Relaxed surfaces of ZnAl2S4 (Fd-3m)

Miller indices refer to the conventional cell with roughly a = 10.0 Å. A slab's termination, or an adsorbate's site, needn't be the most stable one. Unless it was free, the lattice is the bulk crystal's, which may come from another functional.

A (100) slab (24 Al, 48 S and 12 Zn atoms), relaxed in r2SCAN with the first 30 atoms held:
84
Lattice="7.0819 0 0 0 14.1638 0 0 0 28.963" pbc="T T F"
Zn 3.541 5.311 11.978
Zn 3.541 12.393 11.978
S 1.639 1.77 13.136
S 5.443 1.77 13.136
S 1.639 8.852 13.136
S 5.443 8.852 13.136
Al 0 0 13.23
Al 0 3.541 13.23
Al 0 7.082 13.23
Al 0 10.623 13.23
S 1.639 5.311 13.323
S 5.443 5.311 13.323
S 1.639 12.393 13.323
S 5.443 12.393 13.323
Zn 3.541 1.77 14.482
Zn 3.541 8.852 14.482
S 0 3.673 15.64
S 0 6.95 15.64
S 0 10.755 15.64
S 0 14.032 15.64
Al 1.77 5.311 15.733
Al 5.311 5.311 15.733
Al 1.77 12.393 15.733
Al 5.311 12.393 15.733
S 3.541 3.673 15.827
S 3.541 6.95 15.827
S 3.541 10.755 15.827
S 3.541 14.032 15.827
Zn 0 1.77 16.985
Zn 0 8.852 16.985
Zn 0 1.779 8.018
S 1.946 5.384 7.96
S 5.136 5.384 7.96
S 1.946 12.32 7.954
S 5.136 12.32 7.954
S 2.113 1.77 8.186
S 4.969 1.77 8.186
S 1.912 8.853 8.272
S 5.17 8.853 8.272
Al 3.541 3.877 8.481
Al 3.541 7.149 8.455
Al 3.541 10.557 8.451
Al 3.541 13.826 8.476
Zn 0 5.427 9.257
Zn 0 12.277 9.251
Al 1.737 8.854 10.634
Al 5.345 8.854 10.634
S 0 0.124 10.711
S 3.541 0.151 10.717
Al 1.754 1.768 10.747
Al 5.328 1.768 10.747
S 0 3.411 10.707
S 3.541 3.386 10.72
S 0 7.197 10.8
S 3.541 7.227 10.755
S 0 10.513 10.801
S 3.541 10.482 10.753
Al 3.541 0.018 18.227
S 1.917 1.768 18.223
S 5.165 1.768 18.223
S 1.873 5.308 18.169
S 5.209 5.308 18.169
S 1.918 8.856 18.22
S 5.164 8.856 18.22
Al 3.541 10.605 18.216
Al 3.541 3.599 18.322
Al 3.541 7.024 18.31
S 1.912 12.396 18.25
S 5.17 12.396 18.25
Zn 0 5.311 19.649
Zn 0 12.393 19.737
Al 1.635 1.897 20.501
Al 5.447 1.897 20.501
Al 1.637 8.725 20.496
Al 5.445 8.725 20.496
S 3.541 3.347 20.68
S 3.541 7.271 20.671
S 3.541 0.341 20.821
S 3.541 10.277 20.824
S 0 0.249 20.967
S 0 3.425 21.015
S 0 7.197 21.012
S 0 10.373 20.963
Zn 3.541 12.391 20.98

A (100) slab (12 Al, 24 S and 6 Zn atoms), relaxed in r2SCAN with the first 14 atoms held:
42
Lattice="7.0819 0 0 0 7.0819 0 0 0 27.8043" pbc="T T F"
S 3.673 3.541 11.978
S 6.95 3.541 11.978
Al 5.311 1.77 12.071
Al 5.311 5.311 12.071
S 3.673 0 12.164
S 6.95 0 12.164
Zn 1.77 3.541 13.323
S 5.311 1.639 14.482
S 5.311 5.443 14.482
Al 0 0 14.575
Al 3.541 0 14.575
S 1.77 1.639 14.668
S 1.77 5.443 14.668
Zn 5.311 3.541 15.827
S 0.215 0 6.859
S 3.326 0 6.859
S 0.183 3.541 7.092
S 3.358 3.541 7.092
Al 1.77 1.706 7.302
Al 1.77 5.376 7.302
Zn 5.311 0 8.025
Al 3.596 3.541 9.386
Al 7.027 3.541 9.386
S 1.77 1.942 9.619
S 1.77 5.14 9.619
S 5.311 1.873 9.657
S 5.311 5.208 9.657
Zn 1.77 0 10.755
Al 1.77 1.816 16.96
Al 1.77 5.266 16.96
S 0.167 0 17.23
S 3.374 0 17.23
S 0.146 3.541 17.177
S 3.395 3.541 17.177
Zn 5.311 0 18.661
Zn 1.77 0 19.323
Al 3.663 3.541 19.48
Al 6.96 3.541 19.48
S 5.311 1.955 19.925
S 1.77 2.095 19.912
S 1.77 4.987 19.912
S 5.311 5.127 19.925

A (311) slab (16 Al, 32 S and 8 Zn atoms), relaxed in r2SCAN with the first 22 atoms held:
56
Lattice="7.0819 0 0 -3.541 11.744 0 0 0 26.019" pbc="T T F"
Al 1.77 2.669 10.829
Al 0 8.541 10.829
Al 3.541 8.541 10.829
Zn 5.311 0.534 11.206
S -1.77 10.063 11.443
S 1.77 9.984 11.612
S 0.132 4.231 11.668
S 3.409 4.231 11.668
Al 1.77 5.872 12.339
S 0.132 7.513 13.009
S 3.409 7.513 13.009
S 1.77 1.76 13.066
S 5.311 1.681 13.234
Zn -1.77 11.21 13.471
Al 0 3.203 13.849
Al 3.541 3.203 13.849
Al 1.77 9.075 13.849
Zn -1.77 6.94 14.226
S 1.77 4.725 14.463
S 5.311 4.645 14.632
S 0.132 10.637 14.688
S 3.409 10.637 14.688
S 3.889 6.663 6.686
S 5.248 0.802 6.826
S 1.726 0.717 7.169
Zn 1.598 10.545 7.762
Al -0.097 1.969 7.965
Al 3.576 2.038 7.979
Al -2.162 7.975 8.055
S 5.35 3.595 8.249
Zn 2.593 5.807 8.302
S 1.856 3.629 8.504
S -0.275 9.45 8.479
S 3.544 9.699 8.661
Al -1.799 11.247 9.258
S 3.403 1.031 10.038
S 0.142 1.091 10.066
S -1.769 7.037 10.082
S 1.802 7.022 10.149
Zn 5.325 4.575 10.354
Al 5.222 0.447 15.516
S -0.201 2.116 16.044
S 3.668 2.2 16.097
S -1.77 8.109 16.205
S 1.828 8.124 16.159
Zn 2.02 5.831 16.666
Zn 1.746 1.147 16.793
Al 5.418 3.936 16.806
Al 3.526 9.743 16.78
Al 0.008 9.5 17.295
S 1.757 11.059 17.603
S 0.111 5.002 17.774
S -1.846 10.934 17.822
S 3.945 5.28 17.955
Al -1.301 6.746 18.012
S -0.298 8.276 19.191

A (310) slab (28 Al, 56 S and 14 Zn atoms), relaxed in r2SCAN with the first 42 atoms held:
98
Lattice="10.0153 0 0 0 15.8357 0 0 0 24.4099" pbc="T T F"
S 7.605 4.869 10.137
S 7.418 12.786 10.137
Al 0 4.751 10.196
Al 5.008 12.669 10.196
S 2.411 4.633 10.255
S 2.597 12.551 10.255
S 9.922 7.067 10.87
S 5.101 14.985 10.87
Zn 6.26 3.167 10.988
Al 7.512 7.126 10.988
Zn 8.763 11.085 10.988
Al 7.512 15.044 10.988
S 5.101 7.185 11.106
S 9.922 15.103 11.106
S 2.411 1.701 11.721
S 2.597 9.619 11.721
S 7.605 1.466 11.839
Al 0 1.584 11.78
S 7.418 9.384 11.839
Al 5.008 9.501 11.78
S 0.093 3.9 12.454
S 4.915 11.818 12.454
Zn 3.756 0 12.571
Al 2.504 3.959 12.571
Zn 1.252 7.918 12.571
Al 2.504 11.877 12.571
S 4.915 4.018 12.689
S 0.093 11.936 12.689
S 7.418 6.452 13.304
S 7.605 14.37 13.304
S 2.597 6.216 13.422
Al 5.008 6.334 13.363
S 2.411 14.134 13.422
Al 0 14.252 13.363
S 9.922 0.733 14.037
S 5.101 8.651 14.037
Al 7.512 0.792 14.155
Zn 8.763 4.751 14.155
Al 7.512 8.71 14.155
Zn 6.26 12.669 14.155
S 5.101 0.851 14.273
S 9.922 8.769 14.273
S 7.195 3.448 6.762
S 7.828 11.366 6.762
S 2.878 3.231 6.911
S 2.129 11.148 6.911
Al 4.952 3.653 7.447
Al 0.056 11.571 7.447
S 5.231 5.865 7.627
S 9.792 13.783 7.627
Al 7.498 5.491 7.931
S 9.837 5.607 7.866
Al 7.525 13.409 7.931
S 5.186 13.525 7.866
Zn 8.248 2.024 8.154
Zn 6.775 9.942 8.154
S 2.674 0.153 8.382
S 2.334 8.071 8.382
S 7.722 7.905 8.6
S 7.301 15.823 8.6
Al 0.103 7.764 8.718
Al 4.904 15.682 8.718
Al 2.546 2.426 9.011
Al 2.461 10.344 9.011
S 4.949 2.301 9.331
Zn 3.665 6.429 9.301
S 0.059 10.219 9.331
Zn 1.342 14.347 9.301
S 0.074 2.448 9.471
S 4.934 10.366 9.471
S 7.423 3.055 15.028
S 7.6 10.972 15.028
Al 4.997 3.102 15.073
S 2.619 3.299 15.058
Al 0.011 11.019 15.073
S 2.388 11.217 15.058
Al 2.382 5.681 15.618
Al 2.625 13.599 15.618
Zn 1.32 1.532 15.826
S 4.78 5.527 15.799
Zn 3.688 9.45 15.826
S 0.227 13.445 15.799
S 0.129 5.532 16.022
S 4.879 13.45 16.022
Al 0.117 7.848 16.343
Al 4.891 15.765 16.343
S 7.696 7.645 16.356
S 7.327 15.563 16.356
S 2.375 7.721 16.791
S 2.632 15.639 16.791
Zn 5.445 7.419 16.873
Zn 9.578 15.337 16.873
Al 7.554 1.872 16.98
Al 7.469 9.79 16.98
S 5.311 2.11 17.373
S 9.712 10.028 17.373
S 9.726 1.641 17.689
S 5.297 9.559 17.689
